Relaxed structures from a DFT study of B on Mg's site next to F on O's site in MgO (Fm-3m)

They can include metastable forms and reference structures, such as a clean host or a free molecule. Learned potentials proposed many of the starting structures, and made any amorphous part.

A periodic cell (BFMg79O79), relaxed in DD-r2SCAN (33.3% exact exchange):
160
Lattice="4.1658 8.3316 -8.3316 8.3316 8.3316 4.1658 8.3316 -8.3316 4.1658" pbc="T T T"
Mg 4.182 6.23 -6.265
Mg 6.263 8.315 -6.261
O 6.259 6.244 -6.245
O 8.327 8.335 -6.25
Mg 8.328 10.412 -6.238
Mg 10.388 2.115 -4.375
O 8.289 2.083 -4.236
O 12.47 2.081 -4.177
O 2.084 4.168 -4.168
Mg 4.174 4.151 -4.163
O 6.25 4.163 -4.168
Mg 8.345 4.158 -4.175
O 10.42 4.218 -4.244
O 4.183 6.21 -4.153
Mg 6.294 6.205 -4.161
O 8.339 6.249 -4.171
Mg 10.418 6.258 -4.183
O 6.286 8.314 -4.152
Mg 8.35 8.323 -4.163
O 10.418 8.335 -4.173
Mg 12.497 8.344 -4.163
O 8.327 10.413 -4.157
Mg 10.424 10.418 -4.175
O 12.48 10.414 -4.151
O 10.409 12.506 -4.159
F 10.151 2.364 -2.574
Mg 6.24 0.012 -2.083
O 8.384 0.039 -2.07
Mg 10.443 0.007 -2.132
O 12.542 -0.047 -2.099
O 2.076 2.088 -2.083
Mg 4.158 2.085 -2.084
O 6.223 2.086 -2.1
Mg 12.479 2.054 -2.127
O 14.54 2.069 -2.05
O 12.457 4.114 -2.065
O 4.155 4.161 -2.074
Mg 6.247 4.165 -2.069
O 8.315 4.184 -2.086
Mg 14.555 4.153 -2.066
O 16.642 4.157 -2.064
O 6.251 6.242 -2.081
Mg 8.332 6.248 -2.071
O 14.566 6.23 -2.066
Mg 16.657 6.237 -2.072
O 10.415 6.274 -2.1
Mg 12.487 6.257 -2.076
O 8.336 8.335 -2.08
Mg 10.416 8.337 -2.087
O 12.494 8.334 -2.077
Mg 14.574 8.326 -2.073
O 16.666 8.321 -2.079
Mg 8.338 10.416 -2.08
O 10.409 10.419 -2.083
Mg 12.489 10.416 -2.085
O 14.563 10.415 -2.086
Mg 10.418 12.497 -2.088
O 12.493 12.501 -2.082
Mg 14.582 12.5 -2.088
Mg 8.28 2.11 -2.035
Mg 10.389 4.227 -2.035
Mg 6.272 8.319 -2.043
B 11.079 1.402 -0.373
Mg 6.255 -2.058 -0.013
Mg 10.438 -2.118 0.018
O 8.377 -2.029 -0.008
O 2.083 0.007 -0.003
Mg 4.162 0 -0.005
O 6.234 0.001 -0.01
Mg 8.327 0.094 0.006
Mg 2.073 2.082 -0.002
O 4.142 2.085 0.01
Mg 6.214 2.097 0.012
O 8.188 2.09 -0.007
Mg 14.615 2.06 0.023
Mg 8.385 4.111 0.005
O 14.53 4.124 0.006
Mg 4.155 4.162 0.018
O 6.222 4.175 0.007
Mg 12.404 4.175 0.011
Mg 16.661 4.165 0.005
O 10.408 4.307 -0.006
Mg 6.26 6.228 0.01
Mg 14.567 6.245 0.008
Mg 18.748 6.246 -0.008
O 8.319 6.266 0.003
Mg 10.402 6.281 0.013
O 12.504 6.264 0.001
O 16.66 6.252 0.012
Mg 8.334 8.33 0.003
O 10.413 8.344 0.001
Mg 12.497 8.336 0.002
O 14.582 8.33 0.006
Mg 16.658 8.352 -0.008
O 18.751 8.357 -0.009
Mg 10.415 10.416 -0.006
O 12.49 10.417 -0.003
Mg 14.576 10.418 -0.011
Mg 12.666 -0.171 0.083
O 10.631 0.119 0.131
O 12.364 1.862 0.124
Mg 6.249 -4.125 2.043
Mg 8.391 2.088 2.029
Mg 10.408 4.105 2.029
O 8.338 -4.154 2.062
Mg 10.41 -4.166 2.089
Mg 4.173 -2.08 2.072
O 6.26 -2.056 2.056
Mg 8.344 -2.058 2.075
O 10.424 -2.073 2.082
Mg 12.504 -2.109 2.127
Mg 6.256 0.018 2.074
O 8.356 0.007 2.071
O 12.54 -0.047 2.142
O 6.227 2.084 2.098
O 14.567 2.075 2.077
O 12.493 4.146 2.071
Mg 6.255 4.155 2.079
O 8.33 4.163 2.084
Mg 14.564 4.164 2.077
O 16.662 4.177 2.081
O 6.245 6.245 2.092
Mg 8.342 6.233 2.073
Mg 12.484 6.249 2.08
O 10.415 6.266 2.096
O 14.588 6.258 2.08
Mg 16.671 6.268 2.088
O 18.758 6.281 2.107
O 8.331 8.338 2.081
Mg 10.416 8.332 2.084
O 12.493 8.338 2.081
Mg 10.441 0.047 2.162
O 10.421 2.073 2.229
Mg 12.443 2.055 2.156
O 14.588 4.186 4.147
Mg 8.342 8.318 4.145
Mg 8.307 -4.156 4.154
O 10.393 -4.174 4.178
O 8.337 -2.079 4.168
Mg 10.407 -2.088 4.182
O 12.49 -2.1 4.19
O 10.417 -0.02 4.204
Mg 12.506 -0.018 4.194
O 14.589 -0.006 4.176
Mg 10.395 2.094 4.198
O 12.508 2.08 4.189
Mg 14.579 2.087 4.153
O 16.665 2.09 4.154
Mg 8.338 4.156 4.153
O 10.412 4.179 4.179
Mg 12.484 4.173 4.157
Mg 16.666 4.177 4.155
O 8.325 6.245 4.16
Mg 10.415 6.237 4.152
O 12.499 6.252 4.156
Mg 14.584 -0.019 6.229
Mg 12.47 2.087 6.222
O 14.585 2.09 6.184
Mg 16.675 2.088 6.22
O 12.499 4.175 6.231

A periodic cell (BFMg79O79, charge +2), relaxed in r2SCAN:
160
Lattice="4.2038 8.4076 -8.4076 8.4076 8.4076 4.2038 8.4076 -8.4076 4.2038" pbc="T T T"
Mg 6.348 8.408 -6.385
O 6.278 6.311 -6.319
Mg 4.224 6.201 -6.203
O 6.257 8.402 -4.254
O 8.453 2.061 -4.204
Mg 10.582 2.154 -4.2
O 2.107 4.205 -4.207
Mg 4.202 4.18 -4.179
O 6.305 4.203 -4.212
Mg 8.416 4.207 -4.208
O 10.5 4.225 -4.207
O 4.199 6.325 -4.206
Mg 6.318 6.309 -4.205
O 8.398 6.31 -4.214
Mg 10.508 6.314 -4.208
Mg 8.403 8.407 -4.224
O 10.509 8.407 -4.207
Mg 12.61 8.398 -4.201
O 8.399 10.507 -4.216
Mg 10.498 10.484 -4.209
O 12.615 10.482 -4.2
Mg 12.615 12.484 -4.196
O 10.535 12.611 -4.203
O 12.544 15.054 -4.16
O 12.525 -0.086 -2.422
Mg 12.609 2.151 -2.179
Mg 6.294 0.002 -2.098
O 8.414 -0.003 -2.129
O 2.082 2.085 -2.106
Mg 4.209 2.106 -2.091
O 6.317 2.106 -2.11
Mg 8.406 2.119 -2.109
O 10.517 2.078 -2.112
O 14.686 2.08 -2.115
O 4.207 4.207 -2.104
Mg 6.308 4.206 -2.103
O 8.41 4.205 -2.106
Mg 10.509 4.223 -2.104
O 12.603 4.224 -2.093
Mg 14.706 4.204 -2.115
O 16.822 4.21 -2.091
O 6.305 6.313 -2.108
Mg 8.408 6.301 -2.121
O 10.499 6.315 -2.099
Mg 12.605 6.311 -2.098
O 14.715 6.312 -2.094
O 8.395 8.41 -2.133
Mg 10.514 8.406 -2.115
O 12.605 8.406 -2.095
Mg 14.696 8.405 -2.105
O 16.847 8.402 -2.058
Mg 8.4 10.514 -2.118
O 10.504 10.506 -2.105
Mg 12.607 10.487 -2.089
O 14.718 10.508 -2.098
Mg 16.825 10.513 -2.092
Mg 10.496 12.587 -2.09
O 12.607 12.61 -2.126
Mg 14.73 12.605 -2.106
Mg 10.409 0.022 -1.999
Mg 8.417 8.419 -0.11
Mg 6.31 -2.106 0
O 8.416 -2.093 -0.012
Mg 10.498 -2.115 0.02
O 2.224 0.003 -0.021
Mg 4.243 0.014 -0.002
O 6.321 0.003 -0.006
Mg 8.388 0.001 0.021
O 10.532 -0.002 -0.001
Mg 2.055 2.059 -0.008
O 4.222 2.118 -0.003
Mg 6.31 2.108 -0.004
O 8.419 2.103 -0.001
Mg 10.515 2.119 0.007
O 12.6 2.063 -0.042
Mg 14.697 2.091 -0.025
Mg 4.198 4.196 0.002
O 6.319 4.216 0.007
Mg 8.411 4.202 -0.011
O 10.5 4.209 0.009
Mg 12.605 4.204 -0.008
O 14.705 4.198 -0.006
Mg 16.784 4.175 -0.006
Mg 18.814 6.2 -0.014
Mg 6.305 6.303 -0.013
O 8.402 6.325 0.009
Mg 10.509 6.315 -0.002
O 12.597 6.306 0.012
Mg 14.687 6.294 -0.001
O 16.819 6.328 0
O 19.259 8.341 0.043
O 10.488 8.408 0.018
Mg 12.603 8.407 0.002
O 14.692 8.409 -0.003
Mg 16.694 8.411 0.005
Mg 10.502 10.503 0.007
O 12.605 10.512 0.001
Mg 14.702 10.517 0.001
Mg 12.61 0.002 0.104
B 20.496 7.884 0.526
F 8.402 8.404 1.972
Mg 6.31 -4.186 2.102
O 8.41 -4.173 2.084
Mg 10.513 -4.198 2.114
Mg 4.219 -2.101 2.099
O 6.31 -2.097 2.097
Mg 8.408 -2.095 2.102
O 10.518 -2.094 2.103
Mg 12.612 -2.111 2.121
O 4.22 -0.001 2.103
Mg 6.309 -0.002 2.104
O 8.416 0.001 2.1
Mg 10.504 -0.001 2.123
O 12.614 0.003 2.124
Mg 14.71 0.002 2.094
Mg 4.202 2.099 2.085
O 6.316 2.105 2.103
Mg 8.411 2.086 2.097
O 10.512 2.106 2.109
Mg 12.611 2.111 2.113
O 14.706 2.095 2.093
Mg 6.301 4.183 2.089
O 8.404 4.229 2.145
Mg 10.512 4.21 2.112
O 12.6 4.202 2.101
Mg 14.706 4.197 2.1
O 16.817 4.202 2.092
O 6.34 6.337 2.132
Mg 8.406 6.267 2.063
O 10.458 6.335 2.126
Mg 12.623 6.304 2.104
O 14.718 6.301 2.096
Mg 16.796 6.291 2.111
O 18.93 6.316 2.082
Mg 10.586 8.419 2.148
O 12.635 8.408 2.09
O 8.41 -6.178 4.183
Mg 8.42 -4.159 4.202
O 10.525 -4.186 4.204
O 8.41 -2.089 4.205
Mg 10.512 -2.1 4.208
O 12.626 -2.093 4.217
O 10.521 0 4.217
Mg 12.612 0.001 4.206
O 14.733 -0.001 4.216
Mg 10.521 2.089 4.211
O 12.616 2.102 4.218
Mg 14.721 2.106 4.203
O 16.812 2.088 4.217
O 10.469 4.243 4.208
Mg 12.616 4.209 4.207
O 14.718 4.194 4.205
Mg 16.814 4.205 4.203
O 12.63 6.293 4.201
Mg 10.558 6.377 4.208
Mg 12.592 -2.109 6.296
Mg 14.679 -0.001 6.269
O 14.746 2.054 6.328
Mg 16.826 2.185 6.35
O 12.616 4.197 6.305

A periodic cell (BFMg79O79, charge +1, net moment 1 μB), relaxed in r2SCAN:
160
Lattice="4.2038 8.4076 -8.4076 8.4076 8.4076 4.2038 8.4076 -8.4076 4.2038" pbc="T T T"
Mg 6.319 8.402 -6.396
O 6.284 6.306 -6.317
Mg 4.19 6.237 -6.249
O 6.259 8.401 -4.252
O 8.448 2.067 -4.203
Mg 10.587 2.124 -4.195
Mg 4.201 4.185 -4.189
O 6.307 4.2 -4.21
Mg 8.416 4.202 -4.207
O 10.492 4.23 -4.206
O 4.196 6.315 -4.209
Mg 6.308 6.307 -4.215
O 8.396 6.309 -4.213
Mg 10.503 6.315 -4.207
O 12.613 6.325 -4.201
Mg 8.398 8.407 -4.228
O 10.512 8.409 -4.204
Mg 12.613 8.405 -4.2
O 8.395 10.505 -4.216
Mg 10.499 10.494 -4.208
O 12.614 10.499 -4.198
Mg 12.604 12.542 -4.187
O 10.515 12.603 -4.201
O 12.507 14.923 -4.135
O 12.512 -0.1 -2.383
Mg 12.603 2.121 -2.19
Mg 6.305 -0.001 -2.102
O 8.41 -0.006 -2.114
O 2.079 2.078 -2.1
Mg 4.21 2.103 -2.089
O 6.32 2.105 -2.108
Mg 8.413 2.11 -2.108
O 10.513 2.084 -2.109
O 14.688 2.081 -2.117
O 4.205 4.204 -2.105
Mg 6.308 4.205 -2.104
O 8.409 4.205 -2.105
Mg 10.511 4.217 -2.106
O 12.603 4.231 -2.086
Mg 14.703 4.2 -2.117
O 16.818 4.206 -2.095
O 6.303 6.311 -2.11
Mg 8.405 6.298 -2.122
O 10.5 6.316 -2.099
Mg 12.607 6.313 -2.094
O 14.715 6.312 -2.095
Mg 16.803 6.296 -2.106
O 8.393 8.408 -2.137
Mg 10.516 8.407 -2.115
O 12.61 8.409 -2.095
Mg 14.707 8.406 -2.099
O 16.841 8.401 -2.066
Mg 8.396 10.513 -2.119
O 10.501 10.503 -2.102
Mg 12.608 10.496 -2.09
O 14.719 10.508 -2.098
Mg 16.825 10.509 -2.09
Mg 10.492 12.588 -2.085
O 12.604 12.605 -2.11
Mg 14.721 12.61 -2.105
Mg 10.445 -0.013 -2.045
Mg 8.412 8.415 -0.12
Mg 6.31 -2.111 0.003
O 8.406 -2.099 -0.002
Mg 10.495 -2.12 0.015
O 2.289 -0.001 -0.015
Mg 4.262 0.01 0.002
O 6.325 0.002 -0.003
Mg 8.399 0 0.011
O 10.522 -0.005 -0.004
Mg 2.044 2.045 -0.005
O 4.231 2.122 -0.003
Mg 6.314 2.111 -0.003
O 8.417 2.106 0.001
Mg 10.513 2.11 -0.004
O 12.599 2.065 -0.041
Mg 14.694 2.089 -0.029
Mg 4.197 4.196 0.001
O 6.318 4.216 0.005
Mg 8.41 4.207 -0.006
O 10.501 4.21 0.009
Mg 12.604 4.201 -0.01
O 14.702 4.194 -0.005
Mg 16.789 4.18 -0.005
Mg 18.842 6.227 0.017
Mg 6.305 6.305 -0.008
O 8.402 6.32 0.006
Mg 10.505 6.316 0.002
O 12.6 6.308 0.013
Mg 14.697 6.294 0
O 16.811 6.308 0.002
O 10.494 8.407 0.011
Mg 12.608 8.408 0.005
O 14.71 8.406 -0.002
Mg 16.752 8.399 0.014
Mg 10.499 10.498 0.011
O 12.608 10.508 0.004
Mg 14.711 10.511 0.002
O 10.509 12.601 0.008
Mg 12.6 -0.007 0.059
O 19.13 8.302 0.069
B 20.616 8.004 0.362
F 8.4 8.4 1.886
Mg 6.309 -4.191 2.108
O 8.407 -4.172 2.083
Mg 10.51 -4.202 2.117
Mg 4.212 -2.099 2.096
O 6.309 -2.097 2.1
Mg 8.407 -2.094 2.1
O 10.515 -2.095 2.103
Mg 12.61 -2.11 2.112
O 4.226 -0.002 2.11
Mg 6.312 0 2.106
O 8.416 0.004 2.102
Mg 10.506 0 2.114
O 12.609 0 2.111
Mg 14.701 -0.001 2.086
Mg 4.199 2.095 2.083
O 6.316 2.106 2.103
Mg 8.411 2.095 2.102
O 10.511 2.106 2.107
Mg 12.608 2.105 2.105
O 14.702 2.091 2.091
Mg 6.299 4.19 2.096
O 8.403 4.226 2.138
Mg 10.508 4.21 2.112
O 12.599 4.2 2.099
Mg 14.704 4.193 2.1
O 16.806 4.191 2.098
O 6.33 6.328 2.121
Mg 8.399 6.275 2.099
O 10.46 6.335 2.125
Mg 12.621 6.305 2.108
O 14.717 6.296 2.099
Mg 16.798 6.286 2.116
O 18.895 6.279 2.119
O 12.643 8.406 2.084
Mg 10.579 8.415 2.163
O 8.406 -6.117 4.191
O 10.528 -4.179 4.203
Mg 8.416 -4.143 4.207
Mg 10.516 -2.097 4.208
O 12.624 -2.093 4.213
O 10.52 0.003 4.214
Mg 12.614 0.001 4.206
O 14.724 -0.003 4.21
Mg 10.515 2.098 4.211
O 12.614 2.101 4.215
Mg 14.72 2.098 4.206
O 16.81 2.087 4.212
O 10.475 4.237 4.207
Mg 12.612 4.208 4.208
O 14.715 4.188 4.208
Mg 16.811 4.197 4.208
O 12.635 6.285 4.201
Mg 10.529 6.382 4.212
Mg 14.685 -0.009 6.303
O 14.745 2.053 6.328
O 12.615 4.194 6.306
Mg 16.822 2.171 6.367

A periodic cell (BFMg79O79), relaxed in r2SCAN:
160
Lattice="4.2038 8.4076 -8.4076 8.4076 8.4076 4.2038 8.4076 -8.4076 4.2038" pbc="T T T"
Mg 4.221 6.286 -6.323
O 6.316 6.301 -6.302
Mg 6.321 8.39 -6.319
O 8.403 8.411 -6.307
Mg 8.404 10.507 -6.295
Mg 10.483 2.134 -4.414
O 8.365 2.102 -4.274
O 10.515 4.257 -4.282
O 12.584 2.1 -4.215
O 2.103 4.205 -4.207
Mg 4.213 4.189 -4.201
O 6.307 4.201 -4.206
Mg 8.422 4.196 -4.213
O 4.22 6.267 -4.191
Mg 6.352 6.262 -4.199
O 8.415 6.306 -4.209
Mg 10.513 6.315 -4.222
O 6.343 8.39 -4.19
Mg 8.426 8.398 -4.201
O 10.513 8.411 -4.212
Mg 12.611 8.42 -4.201
O 8.404 10.508 -4.195
Mg 10.519 10.513 -4.213
O 12.593 10.509 -4.188
O 10.504 12.62 -4.197
F 10.245 2.385 -2.591
Mg 10.539 0.006 -2.152
Mg 6.296 0.012 -2.102
O 8.46 0.039 -2.09
O 12.658 -0.05 -2.12
O 2.095 2.107 -2.103
Mg 4.196 2.104 -2.103
O 6.279 2.105 -2.119
Mg 8.353 2.129 -2.054
Mg 12.594 2.072 -2.147
O 14.673 2.088 -2.068
O 4.193 4.199 -2.093
Mg 6.304 4.204 -2.088
O 8.391 4.221 -2.105
O 12.57 4.152 -2.084
Mg 14.687 4.191 -2.084
O 16.794 4.195 -2.083
Mg 10.484 4.268 -2.053
O 6.308 6.299 -2.1
Mg 8.408 6.305 -2.09
O 10.51 6.332 -2.12
Mg 12.601 6.315 -2.095
O 14.699 6.286 -2.084
Mg 16.809 6.294 -2.091
Mg 6.328 8.396 -2.061
O 8.411 8.411 -2.099
Mg 10.511 8.413 -2.106
O 12.608 8.41 -2.096
Mg 14.707 8.401 -2.092
O 16.818 8.396 -2.098
Mg 8.414 10.511 -2.099
O 10.504 10.514 -2.102
Mg 12.603 10.511 -2.104
O 14.696 10.51 -2.105
Mg 10.513 12.611 -2.107
O 12.607 12.615 -2.1
Mg 14.715 12.614 -2.107
B 11.18 1.413 -0.383
Mg 6.312 -2.077 -0.013
Mg 10.532 -2.139 0.018
O 8.454 -2.047 -0.008
O 2.103 0.007 -0.003
Mg 4.2 0 -0.005
O 6.29 0.001 -0.011
Mg 8.403 0.096 0.005
Mg 2.093 2.102 -0.002
O 4.18 2.104 0.01
Mg 6.271 2.117 0.013
O 8.263 2.109 -0.007
Mg 14.751 2.08 0.024
Mg 8.463 4.147 0.004
Mg 4.193 4.2 0.018
O 6.279 4.213 0.007
Mg 12.517 4.213 0.01
O 14.662 4.162 0.006
Mg 16.813 4.203 0.006
O 10.503 4.347 -0.006
Mg 6.317 6.285 0.011
O 8.394 6.323 0.003
Mg 10.497 6.338 0.014
O 12.618 6.321 0.001
Mg 14.699 6.302 0.008
O 16.812 6.309 0.012
Mg 18.92 6.302 -0.009
Mg 8.41 8.406 0.004
O 10.508 8.42 0.001
Mg 12.611 8.413 0.002
O 14.715 8.406 0.006
Mg 16.81 8.428 -0.008
O 18.922 8.433 -0.009
Mg 10.51 10.511 -0.006
O 12.604 10.512 -0.003
Mg 14.71 10.514 -0.011
Mg 12.781 -0.172 0.084
O 10.726 0.121 0.133
O 12.474 1.881 0.126
Mg 8.469 2.107 2.047
Mg 10.503 4.14 2.047
Mg 6.306 -4.162 2.062
O 8.414 -4.192 2.081
Mg 10.505 -4.204 2.108
Mg 4.211 -2.099 2.09
O 6.317 -2.074 2.075
Mg 8.421 -2.077 2.093
O 10.519 -2.092 2.1
Mg 12.617 -2.128 2.147
Mg 6.313 0.019 2.092
O 8.433 0.008 2.089
O 6.284 2.103 2.117
O 14.7 2.094 2.097
Mg 6.313 4.192 2.098
O 8.406 4.2 2.102
O 12.607 4.184 2.089
Mg 14.697 4.202 2.096
O 16.814 4.215 2.1
O 6.302 6.301 2.111
Mg 8.418 6.289 2.091
O 10.51 6.324 2.115
Mg 12.598 6.306 2.099
O 14.721 6.315 2.099
Mg 16.823 6.326 2.107
O 18.929 6.338 2.127
O 8.408 8.414 2.1
Mg 10.511 8.408 2.103
O 12.607 8.415 2.1
Mg 10.536 0.049 2.183
O 12.654 -0.047 2.162
Mg 12.556 2.074 2.176
O 10.515 2.092 2.253
Mg 8.383 -4.194 4.192
O 10.488 -4.212 4.216
O 8.413 -2.098 4.206
Mg 10.502 -2.107 4.22
O 12.604 -2.119 4.228
O 10.512 -0.02 4.243
Mg 12.621 -0.018 4.232
O 14.722 -0.006 4.215
Mg 10.489 2.113 4.238
O 12.623 2.099 4.228
Mg 14.712 2.107 4.192
O 16.817 2.109 4.193
Mg 8.414 4.194 4.19
O 10.507 4.218 4.217
Mg 12.598 4.211 4.195
O 14.721 4.224 4.185
Mg 16.818 4.215 4.193
O 8.401 6.302 4.197
Mg 10.51 6.294 4.189
O 12.613 6.309 4.194
Mg 8.418 8.394 4.182
O 14.719 2.109 6.242
Mg 14.718 -0.019 6.285
Mg 12.584 2.107 6.28
Mg 16.827 2.107 6.277
O 12.613 4.213 6.288
